Relaxed structures: amorphous Al56Hf39Ti5 oxide

A learned potential made each cell by melting and quenching, and DFT then relaxed it at 0 K.

A cell of the glass, with its volume free (Al20Hf14O62Ti2), relaxed in r2SCAN+rVV10:
98
Lattice="10.3638 0 0 0 10.3638 0 0 0 10.3638" pbc="T T T"
O 7.254 4.906 0.117
O 9.908 7.901 0.069
O 1.875 4.974 0.228
O 1.894 10.008 0.258
O 4.328 1.398 0.467
O 7.474 1.892 0.468
O 9.89 0.73 0.622
O 6.411 7.345 0.725
Al 8.153 3.547 0.811
Al 3.639 10.09 0.753
O 4.38 5.829 0.99
O 8.087 8.978 1.271
Ti 8.28 0.491 1.447
Al 5.814 1.843 1.397
Al 2.581 6.262 1.43
O 4.493 8.72 1.532
O 2.907 3.332 1.626
Hf 0.706 3.723 1.598
O 6.37 0.205 1.741
Al 1.041 0.275 1.767
O 6.637 3.481 2.046
Hf 6.18 5.515 2.017
Hf 9.623 7.742 2.101
O 0.776 6.364 2.182
O 9.142 3.85 2.319
O 2.756 0.041 2.466
O 0.802 1.894 2.477
O 8.087 6.445 2.49
Hf 6.285 8.703 2.466
O 10.353 9.512 2.702
O 4.945 1.931 2.958
Al 3.781 3.239 3.15
O 3.026 6.613 3.124
O 8.45 1.009 3.254
O 5.707 7.017 3.496
O 4.764 4.631 3.57
O 1.177 4.144 3.663
Hf 7.904 3.022 3.809
O 8.36 8.444 3.845
Hf 3.917 0.498 3.952
Hf 1.364 6.077 4.22
O 5.726 9.884 4.249
Al 4.307 6.179 4.318
Al 9.169 10.014 4.288
O 2.958 2.254 4.361
O 7.313 4.981 4.437
Al 8.09 6.631 4.405
Hf 0.923 2.301 4.646
O 9.819 6.244 4.941
O 0.333 0.28 5.036
O 1.45 8.029 4.963
O 6.635 2.666 5.214
O 9.359 2.96 5.207
O 2.888 5.713 5.502
Al 6.183 4.321 5.718
O 3.121 10.224 5.703
Al 6.44 10.26 5.861
O 8.196 10.31 5.874
O 5.276 6.075 5.985
Ti 1.377 9.37 6.025
O 7.781 7.07 6.168
O 1.359 2.373 6.505
O 4.682 3.799 6.561
O 5.563 8.922 6.746
Al 8.835 3.264 6.897
Al 6.201 7.323 6.855
O 5.658 1.035 6.977
Al 3.771 5.275 6.988
Hf 9.716 6.587 7.029
O 10.09 8.682 6.996
O 7.329 4.257 7.277
O 10.126 4.449 7.353
Al 9.037 10.276 7.516
Hf 4.047 10.141 7.627
Al 5.024 2.529 7.698
O 2.308 9.08 7.709
Al 1.181 3.433 7.8
O 8.982 1.846 7.937
O 2.549 4.456 8.116
O 3.605 1.617 8.29
O 0.94 6.825 8.267
O 3.782 6.477 8.355
O 0.093 0.101 8.631
O 6.25 6.84 8.602
O 7.886 9.412 8.598
O 8.62 6.317 8.675
Al 7.162 5.231 8.774
Al 2.19 5.969 9.116
O 5.104 3.536 9.188
Hf 1.015 8.78 9.224
O 1.37 2.496 9.346
Al 10.094 1.704 9.461
O 4.368 9.371 9.476
Hf 7.938 7.914 9.765
Hf 3.314 2.977 9.949
Hf 4.633 7.421 10.013
O 9.697 3.302 10.347
O 2.499 7.388 10.358

A cell of the glass, with its volume free (Al20Hf14O62Ti2), relaxed in r2SCAN+rVV10:
98
Lattice="10.3997 0 0 0 10.3997 0 0 0 10.3997" pbc="T T T"
O 8.287 7.093 0.025
O 2.291 2.317 0.063
O 3.797 6.238 0.172
Al 8.529 2.407 0.268
O 1.66 4.669 0.377
O 4.268 10.297 0.438
Al 5.77 1.224 0.455
O 9.465 3.95 0.457
Hf 9.968 5.823 0.841
O 1.409 10.272 0.757
O 6.439 5.395 0.859
O 6.493 8.685 0.859
O 1.096 7.349 1.086
Al 0.238 9.008 1.233
O 7.12 2.261 1.265
O 3.929 3.934 1.438
Hf 2.875 0.917 1.596
Al 7.734 7.675 1.843
Hf 4.813 5.725 1.927
O 8.91 9.039 1.866
O 4.347 7.871 1.963
Al 2.206 4.261 2.14
O 5.117 1.179 2.218
O 8.817 6.357 2.433
O 0.633 5.209 2.533
O 1.845 2.58 2.736
O 9.531 1.48 2.826
Al 6.68 1.801 2.924
O 0.696 8.984 2.996
Hf 1.69 7.246 3.079
Hf 5.379 9.44 3.075
O 3.021 5.534 3.154
O 7.125 0.113 3.315
O 6.754 7.838 3.347
O 3.279 10.138 3.298
Hf 9.171 10.03 3.731
Al 9.644 5.534 3.806
O 5.449 5.718 3.823
Ti 0.357 2.28 3.856
O 6.822 2.95 4.139
O 9.659 3.764 4.178
O 0.507 6.599 4.5
O 3.094 7.68 4.491
O 0.429 0.575 4.695
Al 3.954 6.086 4.731
Al 6.732 6.635 4.769
O 8.108 5.509 4.877
Al 8.05 3.722 4.99
O 9.527 8.559 5.032
Al 3.142 9.486 4.998
O 4.98 9.277 5.132
O 8.302 0.215 5.777
O 1.104 2.719 5.795
Al 0.393 7.655 5.936
O 3.233 5.065 5.972
O 7.23 7.852 6.005
O 3.115 0.578 6.129
O 5.345 6.444 6.1
O 1.67 8.96 6.296
Al 8.504 8.947 6.449
O 8.436 3.003 6.545
Hf 1.076 0.829 6.56
O 0.49 5.915 6.798
Hf 5.553 8.422 6.942
Hf 1.677 4.25 6.975
O 5.889 1.393 7.074
O 3.673 7.583 7.283
Al 4.116 5.841 7.385
O 9.721 8.06 7.402
Hf 7.786 1.157 7.497
Hf 4.145 1.257 7.849
O 9.938 0.765 7.888
O 2.986 2.928 7.924
Al 2.688 8.946 7.944
Al 8.978 3.724 8.036
O 7.503 9.431 7.956
Al 9.804 6.483 8.055
O 8.415 5.396 8.218
O 4.425 9.669 8.275
O 1.922 0.153 8.421
O 0.297 3.62 8.448
O 5.198 4.891 8.526
O 2.687 5.382 8.501
O 7.958 2.713 9.009
O 5.916 7.55 8.956
Hf 6.774 5.82 9.398
O 0.344 6.368 9.443
Al 0.449 0.308 9.495
O 2.573 8.16 9.515
O 4.883 2.201 9.653
Hf 3.651 3.867 9.768
Al 2.078 6.476 9.906
Ti 7.889 9.153 9.87
O 7.174 0.418 9.974
O 9.767 9.339 9.96
Al 0.688 3.16 10.178
Hf 4.491 8.35 10.34
O 10.108 1.665 10.371

A cell of the glass, with its volume free (Al20Hf14O62Ti2), relaxed in r2SCAN+rVV10:
98
Lattice="10.3763 0 0 0 10.3763 0 0 0 10.3763" pbc="T T T"
O 9.409 1.138 0.032
O 4.218 5.423 0.022
O 8.56 7.539 0.118
O 4.779 8.58 0.28
O 7.084 2.407 0.4
Hf 6.159 4.387 0.36
Al 3.826 1.921 0.729
Hf 8.857 9.552 0.665
O 6.457 6.359 0.903
Al 1.696 8.604 1
O 0.268 3.194 1.263
O 10.253 5.783 1.293
O 7.941 4.383 1.444
O 4.883 3.192 1.471
Al 3.525 6.165 1.466
Hf 8.709 2.422 1.602
Hf 8.3 6.343 1.82
O 0.16 9.211 1.775
O 2.093 7.12 1.923
Al 4.616 8.9 1.967
O 8.133 0.52 2.089
Al 0.948 4.6 2.134
O 2.748 4.711 2.195
O 7.656 8.413 2.204
O 3.035 1.754 2.311
O 2.908 9.401 2.309
O 4.448 7.231 2.634
O 5.538 10.143 2.752
Hf 3.98 3.424 3.284
Ti 7.175 9.724 3.337
O 0.527 0.961 3.367
Al 10.121 9.664 3.545
O 8.748 3.014 3.669
O 0.88 4.01 3.795
O 8.079 5.806 3.801
Hf 2.556 0.507 3.856
O 5.623 4.374 3.943
Hf 2.859 7.766 3.935
O 9.412 8.072 4.154
O 8.65 0.104 4.422
O 1.258 9.086 4.425
O 4.078 1.831 4.608
Hf 0.006 2.336 4.77
O 6.684 8.482 4.834
O 3.737 9.452 4.811
Hf 7.342 4.067 4.86
O 3.314 4.555 4.948
Al 7.911 7.19 4.914
O 1.452 6.588 4.962
Al 1.614 4.872 5.15
O 6.852 2.106 5.212
O 4.226 7.109 5.372
Al 0.251 7.797 5.483
O 1.701 1.374 5.555
Al 7.876 0.762 5.885
Ti 4.759 5.416 5.898
O 6.704 6.027 5.997
Hf 5.095 8.843 6.221
O 6.167 0.131 6.302
Hf 5.045 1.817 6.312
O 0.647 4.017 6.283
O 9.067 7.023 6.306
O 9.302 1.882 6.382
O 5.724 3.761 6.558
O 8.248 4.231 6.897
O 8.584 10.002 7.052
Al 2.355 1.217 7.195
O 0.557 8.374 7.162
O 3.797 0.131 7.398
O 3.32 2.691 7.369
O 3.877 5.526 7.438
Al 7.951 5.996 7.541
Al 9.912 4.182 7.584
Al 9.099 8.444 7.626
Al 6.762 3.591 8.004
O 1.048 0.527 8.104
O 7.567 7.651 8.083
O 7.225 1.838 8.219
O 5.048 8.449 8.233
Hf 9.444 1.003 8.341
O 9.632 5.691 8.491
O 10.2 2.921 8.74
Al 1.094 9.111 8.727
Hf 3.449 4.209 8.854
O 6.991 5.134 8.892
O 5.279 3.344 9.129
O 9.713 9.386 9.122
Al 4.101 9.653 9.25
O 1.507 4.802 9.615
Al 6.484 1.141 9.738
Hf 6.507 7.817 9.783
Al 0.262 6.124 9.902
O 1.063 7.657 9.882
O 2.432 9.572 9.886
O 7.09 9.833 9.922
O 2.611 2.547 10.013
O 4.758 0.798 10.065
Al 0.967 3.122 10.05

A cell of the glass, with its volume free (Al22Hf15O65Ti), relaxed in r2SCAN+rVV10:
103
Lattice="10.4385 0 0 0 10.4385 0 0 0 10.4385" pbc="T T T"
Al 4.26 4.422 0.217
O 8.086 2.734 0.286
O 0.709 6.197 0.348
Hf 2.341 7.497 0.329
O 9.672 9.683 0.331
O 5.69 3.438 0.45
Al 5.241 10.392 0.404
O 3.502 0.587 0.543
Hf 6.191 7.544 0.647
O 3.222 5.719 0.79
O 3.122 3.264 1.109
Hf 9.278 6.021 1.064
O 7.318 5.395 1.313
Al 6.738 2.368 1.366
Hf 1.624 4.584 1.532
O 6.265 0.733 1.717
Al 8.886 9.146 1.72
O 1.832 8.774 1.8
O 4.693 9.155 1.791
O 7.224 8.695 2.03
O 10.002 4.388 2.125
O 9.689 7.652 2.239
O 5.413 6.769 2.422
Hf 3.002 10.411 2.424
O 1.476 1.327 2.694
O 1.616 6.317 2.847
O 8.726 0.042 2.917
O 6.734 3.174 2.922
Al 0.8 7.878 3.117
Hf 6.433 5.219 3.23
Al 6.896 10.174 3.157
Al 4.692 8.138 3.353
O 1.852 3.937 3.515
O 4.054 1.708 3.606
Al 9.425 4.004 3.722
O 8.361 5.415 3.806
Al 2.47 2.378 3.941
Hf 10.319 0.847 3.96
O 3.382 9.299 3.98
O 4.795 4.314 4.108
O 0.599 9.403 4.075
Al 5.585 2.611 4.245
O 9.13 2.449 4.406
Al 1.463 5.499 4.43
O 3.799 7.075 4.489
O 5.99 8.95 4.46
O 6.479 0.948 4.556
O 0.251 7.034 4.753
O 10.394 4.664 5.114
O 1.592 1.554 5.245
O 6.252 6.133 5.185
Al 9.11 6.253 5.157
Al 4.384 5.623 5.28
O 9.258 0.206 5.63
O 6.739 3.338 5.636
O 8.414 7.803 5.585
Al 3.378 8.527 5.64
O 2.619 5.236 5.731
Al 5.634 10.337 5.842
Al 6.608 7.81 6.018
Hf 10.302 8.88 5.954
Hf 8.097 1.786 6.217
O 3.863 10.259 6.212
O 1.842 8.066 6.413
O 3.77 2.761 6.521
O 8.499 5.284 6.628
Al 2.431 0.851 6.728
Al 6.689 4.826 6.717
O 4.703 7.832 6.666
Al 10.192 4.419 6.897
O 6.28 1.207 7.038
O 4.843 5.082 6.981
O 6.677 9.356 6.984
O 0.939 10.298 7.162
Ti 2.88 4.228 7.289
O 9.26 2.958 7.395
O 1.233 3.66 7.569
O 0.123 6.079 7.605
O 6.777 6.702 7.652
O 9.477 8.449 7.845
Al 1.512 7.136 7.856
Hf 5.08 2.427 8.127
O 6.635 3.79 8.329
O 2.827 6.09 8.327
Hf 8.673 6.671 8.339
Hf 4.737 6.772 8.33
O 3.1 1.283 8.353
O 8.533 0.673 8.467
Al 6.863 10.354 8.511
Hf 10.318 9.919 8.973
O 3.662 3.671 9.104
O 1.382 8.315 9.192
Hf 9.587 2.717 9.439
O 5.705 1.055 9.456
O 0.579 1.267 9.561
O 8.8 4.904 9.553
O 5.644 5.718 9.914
O 6.349 9.234 9.895
Hf 2.384 2.078 10.019
O 4.208 7.852 9.976
Al 7.024 4.397 10.059
O 8.161 7.289 10.224
O 0.797 3.495 10.392

A cell of the glass, with its volume free (Al20Hf14O62Ti2), relaxed in r2SCAN+rVV10:
98
Lattice="10.4819 0 0 0 10.4819 0 0 0 10.4819" pbc="T T T"
O 2.316 4.944 0.228
Al 8.603 2.672 0.341
Hf 0.996 0.599 0.371
O 4.407 2.714 0.538
O 6.272 8.247 0.515
O 5.964 0.471 0.594
O 9.626 6.323 0.891
Al 2.587 6.507 0.939
Al 10.096 8.052 0.922
Al 2.735 3.332 0.996
O 9.287 1.221 1.116
O 1.331 7.738 1.152
O 4.888 5.193 1.471
O 7.191 6.156 1.589
Hf 4.48 0.861 1.772
O 2.463 1.527 1.817
Hf 6.208 3.648 1.771
O 8.317 3.656 1.819
O 3.817 9.455 1.786
O 8.843 8.865 1.982
O 0.821 10.037 2.251
Hf 6.978 8.006 2.418
O 2.996 6.753 2.6
Hf 2.359 8.702 2.702
Hf 9.474 0.225 2.811
O 5.915 1.973 2.801
O 3.043 3.789 2.81
Hf 8.738 5.377 2.764
O 0.199 5.718 3.282
O 0.176 1.944 3.428
O 5.342 7.23 3.399
O 6.375 4.646 3.533
Hf 4.273 5.468 3.561
O 6.289 9.614 3.594
Hf 2.221 2.125 3.814
O 3.96 0.845 3.902
O 8.202 7.014 3.907
O 8.302 1.287 4.208
Al 5.049 8.591 4.508
O 3.256 8.752 4.522
Hf 6.119 1.003 4.645
O 8.686 4.142 4.631
O 9.457 9.447 4.643
Al 9.7 2.666 4.764
Ti 0.869 5.583 4.899
O 2.579 5.714 4.895
O 1.686 0.588 5.153
O 0.802 3.652 5.224
Al 6.929 4.403 5.222
Al 9.018 7.831 5.221
O 3.311 2.697 5.536
O 6.216 2.779 5.544
Al 3.228 10.256 5.489
O 5.02 5 5.596
Al 8.872 0.265 5.657
O 0.045 7.059 5.88
O 5.732 7.769 5.871
O 4.972 10.147 5.853
O 9.949 1.498 6.191
O 7.305 0.173 6.272
Al 4.739 3.306 6.498
Ti 1.959 3.347 6.738
O 7.132 5.414 6.684
Al 0.974 0.426 6.815
Al 5.385 6.324 6.828
O 8.202 7.978 6.773
O 2.482 9.818 7.094
Hf 6.38 9.145 7.215
O 3.423 4.206 7.397
O 3.831 6.898 7.521
O 10.27 9.585 7.45
Al 0.101 7.701 7.599
O 1.524 1.894 7.717
O 5.181 2.391 7.929
Al 7.823 6.493 7.895
O 1.085 4.39 8.094
O 6.241 7.24 8.313
O 9.532 6.578 8.486
O 1.565 7.355 8.498
Hf 2.869 5.589 8.714
Hf 3.126 8.738 8.691
O 5.026 9.514 8.714
O 7.636 9.8 8.909
Al 9.347 10.162 8.932
Al 0.478 2.876 8.999
O 10.068 1.266 9.209
O 4.867 4.845 9.287
Al 5.351 3.098 9.455
O 7.548 5.58 9.515
O 9.615 3.762 9.831
Al 9.252 5.492 9.886
O 2.367 10.099 9.921
Al 6.244 9.693 10.007
O 3.697 7.123 10.147
O 10.18 9.325 10.201
O 1.518 2.536 10.375
O 6.901 2.97 10.361
Hf 5.844 6.313 10.362

A cell of the glass, with its volume free (Al20Hf14O62Ti2), relaxed in r2SCAN+rVV10:
98
Lattice="10.4579 0 0 0 10.4579 0 0 0 10.4579" pbc="T T T"
Hf 0.913 0.728 0.019
Al 0.722 3.664 0.004
Al 10.314 6.642 0.082
O 2.295 4.318 0.232
Hf 5.716 8.232 0.202
O 9.83 4.833 0.305
Al 8.556 9.176 0.408
O 4.976 4.264 0.485
O 2.646 1.466 0.616
Al 3.496 3.081 0.597
O 4.62 10.036 0.643
Hf 2.856 6.639 0.905
O 6.861 6.902 1.1
O 9.628 7.934 1.118
O 6.265 2.141 1.192
O 0.184 2.525 1.251
Al 9.007 3.369 1.526
O 0.959 6.213 1.572
O 7.349 9.622 1.594
O 2.494 8.53 1.707
O 0.393 0.07 1.931
O 7.596 4.267 2.103
O 4.901 8.05 2.163
Al 4.081 9.628 2.32
O 3.786 2.86 2.426
Hf 5.553 3.956 2.389
Hf 6.964 0.882 2.619
O 8.719 1.905 2.605
O 3.589 5.64 2.574
Al 1.476 9.468 2.773
Al 10.388 1.458 2.991
Hf 10.259 6.771 3.007
Hf 6.583 7.321 3.031
O 2.784 0.111 3.228
O 9.803 4.464 3.278
O 5.325 10.398 3.409
O 6.051 5.51 3.62
Al 2.972 1.856 3.657
O 1.274 2.443 3.657
O 8.402 6.599 3.709
O 6.105 2.536 3.766
Al 8.02 4.801 3.779
O 0.532 8.46 3.852
Al 0.828 4.073 4.297
Ti 3.183 5.911 4.286
O 1.132 5.975 4.352
O 7.687 10.322 4.432
O 10.086 0.659 4.616
O 2.631 4.195 4.833
O 3.035 7.673 4.77
O 6.009 8.134 4.847
Al 5.996 9.95 5.039
O 3.801 1.91 5.301
O 7.508 4.12 5.336
Al 5.584 2.398 5.401
Ti 8.992 0.025 5.806
O 4.495 5.713 5.812
Hf 1.174 8.137 5.815
O 0.162 3.853 5.92
O 4.431 9.727 5.987
O 6.23 1.02 6.132
O 1.596 10 6.129
Hf 4.57 7.752 6.315
O 9.648 8.762 6.42
O 8.423 6.113 6.626
Hf 3.28 3.75 6.662
Hf 6.527 5.143 6.705
O 5.285 3.456 6.823
Al 9.959 5.27 6.779
Hf 3.025 0.384 7.041
O 0.666 6.552 7.037
O 7.35 9.567 7.018
O 2.001 2.254 7.168
O 9.394 1.4 7.319
O 2.802 7.901 7.33
Al 0.232 2.682 7.38
O 6.191 7.093 7.439
Al 6.272 0.289 7.73
Hf 8.127 7.841 7.72
O 2.723 5.019 7.969
O 9.844 4.184 8.148
Al 2.046 6.581 8.199
O 4.692 10.393 8.399
O 7.024 4.566 8.634
O 7.05 1.371 8.836
O 2.23 0.072 9.013
Al 8.818 1.532 9.076
O 9.081 6.59 9.174
O 0.366 2.29 9.261
Al 8.675 4.775 9.334
O 4.335 2.268 9.528
O 7.432 8.693 9.532
Hf 6.198 3.007 9.831
O 1.423 6.947 9.76
Al 3.809 0.555 9.875
O 9.392 0.096 10.02
O 4.2 7.171 9.99
O 8.367 3.001 10.178
